Relaxed point defects in AgGaZn2S4 (I-42m)

Each is one defect in a periodic cell, named by the atoms that it adds and removes. Nearby atoms may have rearranged, and its site needn't be the most stable one. Unless it was free, the lattice is the bulk crystal's, which may come from another functional.

S in place of one Ag atom (Ag5Ga6S25Zn12, charge +1), loosely relaxed in r2SCAN:
48
Lattice="2.7768 -8.3304 -5.3182 2.7768 8.3304 -5.3182 8.3304 -2.7768 5.3182" pbc="T T T"
Zn 5.523 -2.739 -8.081
Zn 8.394 -0.21 -7.896
Zn 5.382 2.796 -7.917
S 4.267 -4.194 -6.743
S 6.799 -1.308 -6.712
S 4.219 1.24 -6.693
Ga 5.589 -5.474 -5.439
Ag 8.282 -2.779 -5.305
Ga 5.551 0.005 -5.31
Ag 8.371 2.754 -5.273
Ga 5.622 5.442 -5.276
Ga 11.001 0.043 -5.194
S 4.13 -6.804 -4.156
S 12.384 -4.248 -3.994
S 6.803 -4.31 -3.924
S 4.275 -1.301 -3.945
S 9.776 -1.316 -3.895
S 6.843 1.272 -3.926
S 4.274 4.233 -3.932
Zn 8.335 -5.571 -2.668
Zn 11.095 -2.869 -2.673
Zn 5.534 -2.794 -2.657
Zn 2.79 -0.017 -2.668
Zn 5.571 2.77 -2.654
Zn 8.3 -0.014 -2.614
Zn 8.352 5.474 -2.61
Zn 11.096 2.786 -2.548
S 7.008 -7.093 -1.409
S 4.078 -4.171 -1.402
S 9.58 -4.096 -1.367
S 7.01 -1.525 -1.364
S 4.067 1.48 -1.396
S 9.649 -9.459 -1.3
S 1.611 -1.566 -1.328
S 9.592 1.471 -1.348
S 7.024 4.062 -1.344
S 0.338 0.575 -0.412
Ag 11.095 -5.551 0.011
Ga 8.318 -2.786 0.005
Ag 5.531 -0.012 -0.021
Ag 11.091 -0.021 0.017
Ga 8.326 2.777 0.03
S 9.566 -6.99 1.404
S 7.07 -4.072 1.435
S 4.136 -1.555 1.398
S 9.602 -1.516 1.397
S 7.001 1.477 1.352
Zn 8.393 0.09 2.579

S in place of one Ag atom (Ag5Ga6S25Zn12, charge +2, atomic moments summing to 0.7 μB), loosely relaxed in r2SCAN:
48
Lattice="2.7768 -8.3304 -5.3182 2.7768 8.3304 -5.3182 8.3304 -2.7768 5.3182" pbc="T T T"
Zn 5.584 -2.749 -8.112
Zn 5.392 2.855 -7.865
Zn 8.567 -0.383 -7.696
S 4.274 -4.156 -6.782
S 6.785 -1.31 -6.714
S 4.228 1.251 -6.701
Ga 5.579 -5.461 -5.499
Ag 8.25 -2.791 -5.294
Ga 5.543 0.016 -5.307
Ag 8.374 2.749 -5.254
Ga 5.619 5.474 -5.311
Ga 11.031 0.11 -5.141
S 4.002 -6.684 -4.182
S 12.347 -4.282 -3.975
S 4.271 -1.303 -3.957
S 4.297 4.235 -3.958
S 6.774 -4.35 -3.935
S 9.794 -1.315 -3.929
S 6.854 1.264 -3.932
Zn 8.344 -5.572 -2.695
Zn 5.537 -2.791 -2.681
Zn 11.081 -2.825 -2.652
Zn 2.774 -0.069 -2.658
Zn 5.559 2.746 -2.676
Zn 8.285 5.328 -2.736
Zn 8.306 -0.034 -2.628
Zn 11.119 2.812 -2.525
S 7.049 -7.085 -1.387
S 4.113 -4.145 -1.381
S 9.579 -4.093 -1.393
S 7.014 -1.528 -1.379
S 4.049 1.466 -1.411
S 9.609 1.457 -1.376
S 9.709 -9.43 -1.263
S 1.577 -1.538 -1.302
S 6.991 4.051 -1.347
S 11.093 -10.512 -0.109
Ag 11.095 -5.537 -0.013
Ga 8.326 -2.78 -0.013
Ag 5.555 0.012 -0.047
Ag 11.094 -0.025 0.016
Ga 8.323 2.75 -0.045
S 7.035 1.475 1.343
S 9.596 -6.94 1.436
S 7.105 -4.098 1.407
S 4.178 -1.55 1.379
S 9.623 -1.532 1.391
Zn 8.466 0.098 2.526

S in place of one Zn atom (Ag6Ga6S25Zn11, charge +2), loosely relaxed in r2SCAN:
48
Lattice="2.7768 -8.3304 -5.3182 2.7768 8.3304 -5.3182 8.3304 -2.7768 5.3182" pbc="T T T"
S 5.654 2.428 -8.081
Zn 5.525 -2.827 -7.965
Zn 8.443 -0.171 -7.817
S 4.434 1.266 -6.842
S 4.2 -4.271 -6.685
S 6.854 -1.376 -6.656
Ga 5.581 -5.46 -5.37
Ag 2.904 2.721 -5.408
Ga 5.521 5.582 -5.282
Ag 8.363 -2.843 -5.236
Ga 5.715 -0.049 -5.231
S 4.247 -1.223 -3.976
S 9.823 -1.223 -3.961
S 4.253 -7.027 -3.905
S 6.783 -4.279 -3.887
S 12.404 -4.279 -3.935
S 6.871 1.335 -3.901
S 4.253 4.253 -3.94
Zn 10.93 -2.885 -2.849
Zn 8.314 -5.585 -2.658
Zn 5.53 -2.708 -2.668
Zn 2.751 0.039 -2.669
Zn 8.345 0.021 -2.629
Zn 5.527 2.78 -2.619
Zn 11.032 2.835 -2.627
Zn 8.325 5.553 -2.628
S 9.611 -9.584 -1.367
S 6.967 -7.002 -1.37
S 9.581 -4.055 -1.394
S 1.487 -1.459 -1.37
S 7.023 -1.456 -1.388
S 7.041 4.049 -1.366
S 4.113 -3.983 -1.306
S 4.027 1.478 -1.337
S 9.645 1.475 -1.346
Ag 11.062 5.529 -0.057
Ga 8.318 -8.248 -0.03
Ag 5.537 -5.455 0.035
Ag 11.084 -5.507 -0.008
Ga 8.311 -2.741 -0.015
Ag 5.558 0.021 0.028
Ga 8.327 2.753 -0.003
S 9.506 -6.861 1.297
S 9.663 -1.453 1.31
S 7.042 -4.004 1.393
S 4.087 -1.494 1.388
S 7.043 1.498 1.388
Zn 8.329 -0.025 2.614

S in place of one Zn atom (Ag6Ga6S25Zn11, charge +1, atomic moments summing to 0.7 μB), loosely relaxed in r2SCAN:
48
Lattice="2.7768 -8.3304 -5.3182 2.7768 8.3304 -5.3182 8.3304 -2.7768 5.3182" pbc="T T T"
Zn 5.542 -2.839 -7.97
S 5.659 2.264 -8.023
Zn 8.413 -0.132 -7.806
S 4.351 1.127 -6.837
S 4.214 -4.278 -6.671
S 6.849 -1.386 -6.647
Ag 2.909 2.727 -5.429
Ga 5.556 -5.497 -5.33
Ag 8.353 -2.867 -5.232
Ga 5.681 -0.06 -5.241
S 4.245 -1.221 -3.961
S 9.823 -1.24 -3.974
S 4.274 4.269 -3.962
S 4.258 -7.113 -3.945
S 6.763 -4.279 -3.869
S 12.386 -4.315 -3.934
S 6.86 1.332 -3.926
Zn 10.954 -2.88 -2.818
Zn 8.301 -5.579 -2.65
Zn 2.751 0.044 -2.658
Zn 8.371 0.043 -2.658
Zn 5.536 -2.664 -2.626
Zn 5.537 2.798 -2.637
S 9.607 -9.548 -1.37
S 9.578 -4.059 -1.39
S 1.488 -1.451 -1.384
S 7.07 -1.421 -1.397
S 9.651 1.491 -1.366
S 7.054 4.06 -1.379
S 6.973 -6.995 -1.349
S 4.142 -3.887 -1.307
S 4.037 1.496 -1.34
Ag 10.988 5.486 -0.107
Ga 8.335 -8.224 0.005
Ag 11.095 -5.51 0.003
Ag 5.519 -5.448 0.012
Ga 2.791 -2.714 0.019
Ga 8.322 -2.73 -0.014
Ag 5.555 0.002 0.011
Ga 8.32 2.743 -0.017
S 9.522 -6.864 1.331
S 9.672 -1.438 1.314
S 7.037 -3.975 1.39
S 4.075 -1.453 1.421
S 7.031 1.499 1.384
Zn 8.334 -0.007 2.619
Zn 8.273 -5.479 2.663
Zn 5.554 -2.737 2.684

S in place of one Ga atom (Ag6Ga5S25Zn12, charge +3), loosely relaxed in r2SCAN:
48
Lattice="2.7768 -8.3304 -5.3182 2.7768 8.3304 -5.3182 8.3304 -2.7768 5.3182" pbc="T T T"
Zn 5.367 -2.913 -8.042
S 4.212 -4.297 -6.652
S 6.741 -1.185 -6.527
S 4.393 1.17 -6.513
Ga 5.556 -5.567 -5.322
Ag 8.366 -2.784 -5.337
S 5.562 0 -5.318
Ag 2.765 -2.799 -5.19
Ag 8.299 2.755 -5.24
S 4.333 -1.221 -4.052
S 6.76 1.196 -4.051
S 6.871 -4.287 -3.972
S 12.417 -4.261 -4.002
S 4.224 4.328 -3.966
S 4.253 -6.866 -3.944
S 9.888 -1.331 -3.937
Zn 10.955 -3.001 -2.769
Zn 5.673 -8.174 -2.7
Zn 8.338 -5.579 -2.661
Zn 2.962 -5.409 -2.729
Zn 2.692 0.14 -2.66
Zn 5.679 -2.838 -2.634
Zn 8.443 -0.152 -2.591
Zn 5.408 2.904 -2.579
S 1.538 -1.48 -1.477
S 9.595 1.496 -1.452
S 9.643 -9.637 -1.401
S 7.016 -1.458 -1.365
S 4.077 1.471 -1.375
S 7.03 4.052 -1.426
S 7.073 -7.022 -1.303
S 9.602 -4.121 -1.326
S 4.119 -3.994 -1.342
Ag 0.054 -0.026 -0.079
Ga 8.402 -8.365 -0.014
Ga 8.304 -2.782 -0.01
Ga 2.77 -2.701 -0.013
Ag 11.074 0.064 -0.02
Ga 8.303 2.749 -0.031
Ag 5.512 -0.025 0.089
S 9.592 -1.449 1.319
S 9.625 -7.082 1.45
S 7.007 -4.056 1.367
S 7.032 1.497 1.364
S 4.008 -1.479 1.45
Zn 8.316 -5.52 2.631
Zn 8.298 0.008 2.629
Zn 5.555 -2.754 2.655

S in place of one Ga atom (Ag6Ga5S25Zn12, charge +1), relaxed in r2SCAN:
48
Lattice="2.7768 -8.3304 -5.3182 2.7768 8.3304 -5.3182 8.3304 -2.7768 5.3182" pbc="T T T"
Zn 5.499 -2.832 -8.012
S 6.874 -1.32 -6.776
S 4.257 1.323 -6.75
S 4.249 -4.276 -6.68
S 5.539 -0.014 -5.359
Ga 5.56 -5.548 -5.319
Ag 2.766 -2.78 -5.284
Ag 8.334 -2.766 -5.345
Ag 13.877 -2.776 -5.316
Ag 8.325 2.784 -5.307
S 4.265 -6.837 -3.953
S 4.265 4.264 -3.952
S 6.858 -4.267 -3.947
S 12.388 -4.265 -3.941
S 4.222 -1.335 -3.869
S 9.824 -1.292 -3.947
S 6.856 1.317 -3.922
Zn 5.606 -8.276 -2.703
Zn 8.337 -5.561 -2.663
Zn 2.834 -5.495 -2.704
Zn 11.054 -2.826 -2.678
Zn 5.609 -2.803 -2.631
Zn 2.729 0.023 -2.622
Zn 8.363 -0.024 -2.641
Zn 5.515 2.797 -2.626
S 9.618 -9.625 -1.383
S 7.049 -7.036 -1.363
S 9.607 -4.079 -1.361
S 4.072 -4.044 -1.37
S 1.476 -1.495 -1.368
S 7.044 -1.473 -1.37
S 4.06 1.479 -1.372
S 9.615 1.489 -1.382
S 7.043 4.054 -1.386
Ga 8.342 -8.34 -0.01
Ga 2.776 -2.761 0.004
Ga 8.327 -2.771 0.002
Ag 5.545 -0.001 0.026
Ag 11.106 -0.009 -0.009
Ga 8.321 2.768 0.001
S 9.604 -7.05 1.392
S 7.045 -4.063 1.372
S 4.065 -1.498 1.394
S 9.613 -1.482 1.379
S 7.045 1.49 1.38
Zn 8.326 -5.546 2.661
Zn 5.566 -2.784 2.659
Zn 8.323 0 2.663

S in place of one Ga atom (Ag6Ga5S25Zn12, charge +2, atomic moments summing to 0.7 μB), loosely relaxed in r2SCAN:
48
Lattice="2.7768 -8.3304 -5.3182 2.7768 8.3304 -5.3182 8.3304 -2.7768 5.3182" pbc="T T T"
Zn 5.439 -2.809 -8.017
S 4.242 -4.238 -6.674
S 6.864 -1.128 -6.738
S 4.424 1.274 -6.693
S 5.58 0.018 -5.511
Ag 8.328 -2.76 -5.405
Ag 2.776 -8.283 -5.303
Ga 5.595 -5.499 -5.335
Ag 2.76 -2.823 -5.186
Ag 8.372 2.746 -5.249
S 6.766 1.182 -4.14
S 4.302 -6.804 -3.972
S 12.385 -4.262 -3.997
S 9.855 -1.346 -3.956
S 6.869 -4.219 -3.947
S 4.218 4.304 -3.945
S 4.052 -1.486 -3.634
Zn 5.703 -8.171 -2.742
Zn 8.333 -5.525 -2.663
Zn 2.934 -5.43 -2.726
Zn 10.999 -2.938 -2.71
Zn 8.368 -0.138 -2.653
Zn 5.446 2.808 -2.655
Zn 11.102 2.779 -2.657
Zn 5.605 -2.832 -2.557
Zn 2.684 0.066 -2.577
S 9.561 1.469 -1.45
S 7.024 4.03 -1.462
S 9.633 -9.625 -1.409
S 1.436 -1.487 -1.351
S 4.074 1.488 -1.362
S 7.097 -7.013 -1.337
S 4.093 -4.078 -1.274
S 9.629 -4.103 -1.311
S 7.049 -1.485 -1.344
Ga 8.375 -8.372 -0.019
Ga 8.35 -2.768 0.026
Ga 2.755 -2.739 0.003
Ag 5.548 -0.009 0.049
Ag 11.092 0.034 -0.042
Ga 8.286 2.744 -0.036
S 9.597 -7.108 1.437
S 7.057 -4.063 1.383
S 4.04 -1.488 1.404
S 9.637 -1.45 1.363
S 7.033 1.505 1.386
Zn 5.569 -2.774 2.633
Zn 8.326 0.019 2.647

Ag in place of one S atom (Ag7Ga6S23Zn12, charge +1), loosely relaxed in r2SCAN:
48
Lattice="2.7768 -8.3304 -5.3182 2.7768 8.3304 -5.3182 8.3304 -2.7768 5.3182" pbc="T T T"
Zn 5.552 -2.847 -7.966
Zn 8.604 -0.216 -7.78
Zn 5.309 3.039 -7.774
S 6.828 -1.248 -6.758
S 4.296 1.265 -6.751
S 4.285 -4.301 -6.672
Ag 2.83 -2.741 -5.384
Ag 8.286 -2.767 -5.338
Ga 5.592 0.031 -5.296
Ag 2.815 2.771 -5.34
Ag 8.33 2.787 -5.303
Ga 5.429 -5.698 -5.211
S 6.805 -4.295 -3.975
S 4.29 -1.267 -3.973
S 9.815 -1.263 -3.97
S 4.291 4.279 -3.952
S 12.399 -4.287 -3.902
S 6.85 1.319 -3.92
Ag 3.956 -7.157 -3.757
Zn 8.345 -5.509 -2.716
Zn 5.588 -2.766 -2.712
Zn 11.067 -2.768 -2.698
Zn 2.835 0.045 -2.686
Zn 8.337 0.014 -2.651
Zn 5.544 2.792 -2.62
S 9.64 -9.554 -1.401
S 7.08 -7.002 -1.364
S 9.622 -4.05 -1.4
S 4.091 -4.04 -1.377
S 1.561 -1.474 -1.396
S 7.055 -1.493 -1.405
S 4.049 1.508 -1.367
S 9.642 1.504 -1.383
S 7.06 4.086 -1.372
Ag 10.85 5.294 -0.307
Ag 5.592 0.043 -0.074
Ga 8.355 -8.313 0.017
Ga 2.806 -2.758 0.024
Ga 8.358 -2.747 -0.019
Ga 8.333 2.773 -0.005
S 9.612 -6.949 1.341
S 4.16 -1.494 1.347
S 7.065 -4.04 1.356
S 9.643 -1.473 1.365
S 7.047 1.501 1.359
Zn 8.378 0.052 2.626
Zn 8.321 -5.501 2.666
Zn 5.605 -2.792 2.667

Ag in place of one S atom (Ag7Ga6S23Zn12, charge +3), loosely relaxed in r2SCAN:
48
Lattice="2.7768 -8.3304 -5.3182 2.7768 8.3304 -5.3182 8.3304 -2.7768 5.3182" pbc="T T T"
Zn 5.505 -2.795 -8.078
Zn 5.023 3.156 -7.576
Zn 8.644 -0.532 -7.547
S 4.326 1.189 -6.801
S 4.205 -4.24 -6.734
S 6.767 -1.373 -6.68
Ga 5.882 -5.251 -5.763
Ag 2.866 2.728 -5.447
Ag 8.328 -2.812 -5.332
Ag 2.798 -2.706 -5.326
Ga 5.584 0.018 -5.291
Ga 11.133 -0.043 -5.21
Ga 5.503 5.616 -5.211
S 4.233 -1.23 -3.969
S 6.894 1.288 -3.972
S 6.708 -4.392 -3.885
S 12.367 -4.269 -3.944
S 9.79 -1.321 -3.924
S 4.248 4.236 -3.948
Ag 5.041 -6.03 -2.698
Zn 8.456 -5.629 -2.659
Zn 11.046 -2.831 -2.681
Zn 5.477 -2.64 -2.668
Zn 2.714 0.032 -2.721
Zn 5.636 2.775 -2.73
Zn 8.343 0.012 -2.644
Zn 8.384 5.535 -2.598
S 4.131 1.442 -1.455
S 7.06 -7.092 -1.368
S 9.579 -4.076 -1.383
S 4.008 -4.003 -1.358
S 7.038 -1.497 -1.424
S 9.641 1.495 -1.385
S 7.04 4.052 -1.374
S 9.637 -9.554 -1.346
S 1.531 -1.444 -1.349
Ag 10.914 5.383 -0.214
Ga 8.314 -2.756 -0.02
Ag 5.603 -0.006 -0.018
Ga 8.337 2.749 -0.016
Ag 5.583 -5.498 0.083
S 9.58 -6.92 1.345
S 9.644 -1.453 1.299
S 7.066 1.45 1.349
S 7.048 -4.019 1.388
S 4.155 -1.498 1.374
Zn 8.34 -0.048 2.59
Zn 8.291 -5.468 2.689

Ag in place of one S atom (Ag7Ga6S23Zn12, charge -1), loosely relaxed in r2SCAN:
48
Lattice="2.7768 -8.3304 -5.3182 2.7768 8.3304 -5.3182 8.3304 -2.7768 5.3182" pbc="T T T"
Zn 5.548 -2.662 -8.128
Zn 8.111 -0.005 -7.868
Zn 5.54 2.483 -7.854
S 4.206 -4.109 -6.975
S 6.803 -1.402 -6.596
S 4.156 1.199 -6.521
Ga 4.924 -6.137 -6.087
Ag 2.788 -2.972 -5.264
Ga 11.149 -0.033 -5.251
Ag 8.325 -2.885 -5.241
Ga 5.536 -0.085 -5.245
Ag 2.726 2.846 -5.22
Ag 3.335 -7.747 -4.755
S 12.481 -4.056 -4.084
S 6.919 1.242 -3.997
S 4.311 4.326 -3.965
S 6.794 -4.322 -3.852
S 4.269 -1.414 -3.92
S 9.82 -1.324 -3.891
Ag 5.063 -6.045 -3.55
Zn 5.664 2.812 -2.78
Zn 2.814 -0.074 -2.708
Zn 8.309 -5.515 -2.604
Zn 5.623 -2.813 -2.573
Zn 11.104 -2.84 -2.623
Zn 8.346 -0.009 -2.627
S 4.185 1.489 -1.643
S 9.619 1.52 -1.363
S 7.066 4.107 -1.412
S 9.712 -9.629 -1.287
S 7.089 -7.115 -1.325
S 9.652 -4.117 -1.296
S 4.019 -4.046 -1.336
S 7.04 -1.451 -1.302
S 1.456 -1.38 -1.272
Ag 5.615 -5.519 -0.054
Ga 8.346 -2.779 0.016
Ga 2.81 -2.692 0.012
Ag 5.42 0.075 0
Ga 8.366 2.868 -0.008
S 6.988 1.594 1.299
S 7.058 -4.05 1.413
S 9.58 -1.487 1.408
S 9.651 -7.135 1.532
S 4.034 -1.4 1.466
Zn 8.203 0.087 2.585
Zn 8.388 -5.519 2.732
Zn 5.596 -2.69 2.705

Ag in place of one S atom (Ag7Ga6S23Zn12, charge -3), relaxed in r2SCAN:
48
Lattice="2.7768 -8.3304 -5.3182 2.7768 8.3304 -5.3182 8.3304 -2.7768 5.3182" pbc="T T T"
Zn 4.93 2.08 -8.407
Zn 5.521 -2.637 -8.126
Zn 8.273 0.093 -7.683
S 4.212 -4.127 -6.984
S 6.805 -1.42 -6.578
S 4.047 1.114 -6.487
Ga 5.135 -5.839 -5.621
Ag 2.822 -2.986 -5.26
Ga 5.533 -0.085 -5.259
Ag 8.279 -2.927 -5.143
Ga 11.681 -0.307 -5.032
Ag 3.337 -7.557 -4.925
S 12.42 -4.094 -4.099
S 6.88 1.252 -3.976
S 4.307 4.382 -4.008
S 4.285 -1.376 -3.872
S 9.83 -1.387 -3.889
S 6.755 -4.432 -3.84
Ag 4.713 -5.987 -3.026
Zn 5.616 2.848 -2.784
Zn 2.828 0.006 -2.665
Zn 8.42 0.005 -2.695
Zn 11.008 -2.935 -2.611
Zn 5.652 -2.798 -2.567
Zn 8.218 -5.713 -2.537
S 4.151 1.569 -1.568
S 7.03 4.156 -1.459
S 9.591 1.616 -1.411
S 9.58 -4.213 -1.315
S 4.141 -3.947 -1.258
S 7.105 -1.418 -1.344
S 1.431 -1.194 -1.183
S 7.399 -7.362 -1.125
Ag 5.629 -5.798 -0.247
Ga 8.351 -2.803 -0.021
Ga 2.826 -2.618 -0.037
Ag 5.453 0.052 -0.049
Ag 11.07 0.181 -0.002
Ga 8.297 2.888 -0.033
S 6.988 -4.092 1.258
S 9.675 -1.504 1.295
S 6.997 1.567 1.281
S 3.996 -1.342 1.442
S 9.653 -6.79 1.732
Zn 5.561 -2.7 2.503
Zn 8.295 0.034 2.481
Zn 8.341 -5.264 2.761
S 7.043 -1.447 3.698

Ag in place of one S atom (Ag7Ga6S23Zn12, charge +2, atomic moments summing to 0.6 μB), loosely relaxed in r2SCAN:
48
Lattice="2.7768 -8.3304 -5.3182 2.7768 8.3304 -5.3182 8.3304 -2.7768 5.3182" pbc="T T T"
Zn 5.543 -2.828 -7.998
Zn 8.555 -0.374 -7.727
Zn 5.175 3.041 -7.736
S 4.233 -4.278 -6.711
S 6.797 -1.321 -6.688
S 4.274 1.246 -6.728
Ga 5.576 -5.548 -5.435
Ag 8.357 -2.754 -5.328
Ag 2.819 -2.741 -5.346
Ga 5.583 0.034 -5.287
Ga 11.118 -0.034 -5.252
Ag 2.798 2.748 -5.343
Ga 5.521 5.584 -5.252
S 4.262 -1.248 -3.969
S 6.828 -4.272 -3.935
S 12.394 -4.276 -3.892
S 9.811 -1.285 -3.904
S 6.875 1.316 -3.942
S 4.274 4.246 -3.934
Ag 5.009 -6.092 -2.954
Zn 8.42 -5.551 -2.702
Zn 5.562 -2.672 -2.697
Zn 2.774 0.015 -2.686
Zn 11.064 -2.816 -2.65
Zn 8.344 0.038 -2.627
Zn 5.592 2.785 -2.649
Zn 8.382 5.526 -2.625
S 9.633 -9.584 -1.35
S 7.074 -7.069 -1.403
S 9.598 -4.075 -1.366
S 4.038 -4.012 -1.406
S 1.522 -1.462 -1.358
S 7.051 -1.475 -1.396
S 4.079 1.468 -1.41
S 9.65 1.508 -1.368
S 7.054 4.068 -1.355
Ag 10.934 5.384 -0.173
Ag 5.546 -5.545 -0.064
Ga 8.322 -2.759 -0.01
Ag 5.582 0.027 -0.04
Ga 8.354 2.773 0.009
S 9.574 -6.937 1.337
S 7.023 -4.054 1.346
S 4.154 -1.515 1.351
S 9.619 -1.489 1.367
S 7.063 1.475 1.353
Zn 8.336 -0.011 2.627
Zn 8.293 -5.474 2.677

Ag in place of one S atom (Ag7Ga6S23Zn12, charge -2, atomic moments summing to 0.6 μB), loosely relaxed in r2SCAN:
48
Lattice="2.7768 -8.3304 -5.3182 2.7768 8.3304 -5.3182 8.3304 -2.7768 5.3182" pbc="T T T"
Zn 5.536 -2.673 -8.087
Zn 8.17 -0.058 -7.982
Zn 5.484 2.467 -8.031
S 4.215 -4.141 -6.944
S 6.824 -1.395 -6.607
S 4.162 1.229 -6.495
Ga 4.871 -6.239 -6.039
Ag 2.787 -2.979 -5.266
Ga 5.548 -0.081 -5.26
Ag 8.344 -2.866 -5.236
Ga 11.181 0.008 -5.233
Ag 3.254 -7.688 -4.573
S 12.487 -4.062 -4.07
S 6.93 1.241 -3.997
S 4.31 4.335 -3.959
S 4.267 -1.398 -3.927
S 9.851 -1.322 -3.883
S 6.803 -4.298 -3.839
Ag 5.122 -6.072 -3.524
Zn 5.664 2.81 -2.78
Zn 2.812 -0.069 -2.691
Zn 8.286 -5.53 -2.589
Zn 5.598 -2.81 -2.576
Zn 11.136 -2.824 -2.597
Zn 8.366 -0.01 -2.635
S 4.193 1.495 -1.642
S 4.003 -4.062 -1.369
S 9.607 1.534 -1.353
S 7.07 4.111 -1.417
S 9.706 -9.625 -1.292
S 7.1 -7.146 -1.327
S 9.655 -4.109 -1.3
S 1.45 -1.381 -1.264
S 7.043 -1.443 -1.317
Ag 5.6 -5.538 -0.107
Ga 8.344 -2.773 0.006
Ga 2.821 -2.713 -0.01
Ag 5.418 0.081 -0.002
Ga 8.354 2.874 0.005
Ag 11.048 0.084 0.109
S 6.984 1.595 1.311
S 7.042 -4.058 1.37
S 4.106 -1.488 1.426
S 9.57 -1.49 1.41
S 9.585 -7.031 1.55
Zn 8.202 0.089 2.605
Zn 8.346 -5.465 2.739
Zn 5.63 -2.703 2.697

Ag in place of one S atom (Ag7Ga6S23Zn12, charge -4, atomic moments summing to 0.6 μB), relaxed in r2SCAN:
48
Lattice="2.7768 -8.3304 -5.3182 2.7768 8.3304 -5.3182 8.3304 -2.7768 5.3182" pbc="T T T"
Zn 4.849 2.067 -8.546
Zn 5.48 -2.614 -8.156
Zn 8.209 0.071 -7.857
S 4.202 -4.116 -6.995
S 6.788 -1.454 -6.595
S 4.028 1.107 -6.531
Ga 5.144 -5.751 -5.468
Ag 2.767 -3.038 -5.265
Ga 5.51 -0.1 -5.311
Ag 8.292 -2.925 -5.173
Ag 3.676 -7.691 -4.634
S 12.395 -4.058 -4.134
S 6.85 1.246 -4.006
S 4.286 4.383 -4.03
S 6.749 -4.407 -3.884
S 4.262 -1.37 -3.89
S 9.761 -1.363 -3.895
Ag 4.56 -5.933 -2.768
Zn 5.601 2.853 -2.799
Zn 10.968 -2.908 -2.661
Zn 8.395 0.026 -2.694
Zn 8.198 -5.712 -2.573
Zn 5.666 -2.762 -2.61
Zn 2.84 0.036 -2.649
S 4.142 1.607 -1.563
S 7.034 4.142 -1.477
S 9.574 1.627 -1.413
S 9.57 -4.214 -1.346
S 7.1 -1.41 -1.337
S 7.39 -7.394 -1.209
S 4.257 -3.929 -1.208
S 1.461 -1.151 -1.129
Ag 5.733 -5.856 -0.148
Ag 5.416 0.056 -0.069
Ga 8.359 -2.806 -0.035
Ga 2.835 -2.64 -0.047
Ag 11.074 0.174 -0.042
Ga 8.275 2.878 -0.02
Ga 8.894 -8.63 0.22
S 7 -4.092 1.247
S 9.694 -1.51 1.268
S 6.99 1.532 1.288
S 4.041 -1.405 1.439
S 9.634 -6.713 1.811
Zn 5.604 -2.705 2.526
Zn 8.311 0.001 2.505
Zn 8.333 -5.201 2.806
S 7.135 -1.534 3.707

Ag in place of one Zn atom (Ag7Ga6S24Zn11, charge -1), relaxed in r2SCAN:
48
Lattice="2.7768 -8.3304 -5.3182 2.7768 8.3304 -5.3182 8.3304 -2.7768 5.3182" pbc="T T T"
Zn 5.566 -2.781 -7.99
Ag 5.548 2.764 -7.965
S 4.29 -4.281 -6.712
S 6.823 -1.283 -6.707
S 4.145 1.184 -6.595
Ga 5.585 -5.593 -5.341
Ag 2.806 -2.775 -5.336
Ag 8.319 -2.762 -5.321
Ga 5.509 -0.029 -5.311
Ag 2.76 2.807 -5.282
Ag 8.362 2.758 -5.268
S 4.343 -6.94 -4.068
S 6.842 -4.269 -3.954
S 4.297 4.291 -3.958
S 12.372 -4.279 -3.929
S 4.281 -1.332 -3.906
S 9.826 -1.29 -3.947
S 6.839 1.258 -3.949
Zn 5.532 -8.325 -2.69
Zn 8.288 -5.564 -2.661
Zn 2.793 -0.014 -2.665
Zn 8.344 -0.008 -2.672
Zn 5.575 2.778 -2.701
Zn 5.591 -2.776 -2.613
Zn 11.078 -2.803 -2.624
S 9.596 -9.598 -1.364
S 6.997 -7.051 -1.404
S 9.574 -4.094 -1.38
S 1.508 -1.499 -1.39
S 7.076 -1.466 -1.36
S 4.106 1.489 -1.429
S 9.611 1.494 -1.386
S 7.036 4.062 -1.382
S 4.184 -3.991 -1.285
Ga 8.301 -8.285 -0.003
Ga 2.836 -2.753 -0.013
Ga 8.343 -2.771 0.01
Ag 5.544 0.001 0.005
Ga 8.325 2.774 -0.008
Ag 11.067 5.519 -0.026
S 9.517 -6.938 1.295
S 7.037 -4.017 1.4
S 4.078 -1.471 1.41
S 9.608 -1.488 1.411
S 7.04 1.501 1.381
Zn 8.32 -5.533 2.642
Zn 5.547 -2.755 2.672
Zn 8.317 0.004 2.682

Ag in place of one Ga atom (Ag7Ga5S24Zn12, charge -2), relaxed in r2SCAN:
48
Lattice="2.7768 -8.3304 -5.3182 2.7768 8.3304 -5.3182 8.3304 -2.7768 5.3182" pbc="T T T"
Zn 5.64 -2.777 -8.04
Zn 5.467 2.778 -8.019
S 6.912 -1.341 -6.879
S 4.166 1.357 -6.871
S 4.288 -4.24 -6.733
Ga 5.54 -5.528 -5.32
Ag 2.835 -2.718 -5.34
Ag 8.214 -2.746 -5.346
Ag 13.831 -2.748 -5.266
Ag 5.541 0.018 -5.309
Ga 11.046 0.026 -5.331
Ag 2.809 2.666 -5.299
Ag 8.35 2.716 -5.267
Ga 5.562 5.47 -5.315
S 4.265 -6.812 -3.957
S 9.729 -1.256 -3.999
S 4.301 4.17 -3.95
S 12.367 -4.278 -3.917
S 6.812 -4.245 -3.921
S 4.174 -1.37 -3.775
S 6.937 1.36 -3.776
Zn 5.553 -8.396 -2.742
Zn 8.321 -5.528 -2.671
Zn 11.076 -2.696 -2.724
Zn 5.482 -2.775 -2.605
Zn 2.783 -0.072 -2.582
Zn 8.347 0.061 -2.618
Zn 5.637 2.768 -2.611
Zn 11.11 2.76 -2.632
S 7.024 -7.047 -1.452
S 9.599 -9.586 -1.38
S 4.049 -4.164 -1.357
S 9.624 -4.044 -1.41
S 7.087 -1.521 -1.375
S 4.049 1.521 -1.365
S 1.438 -1.526 -1.281
S 9.678 1.487 -1.295
S 7.066 4.127 -1.313
Ag 5.596 0.025 -0.063
Ga 8.355 -2.787 0.017
Ga 8.352 2.793 -0.002
S 9.581 -6.981 1.295
S 4.131 -1.526 1.291
S 7.066 -4.069 1.397
S 9.624 -1.523 1.437
S 7.047 1.501 1.377
Zn 5.561 -2.779 2.654
Zn 8.344 0.01 2.665
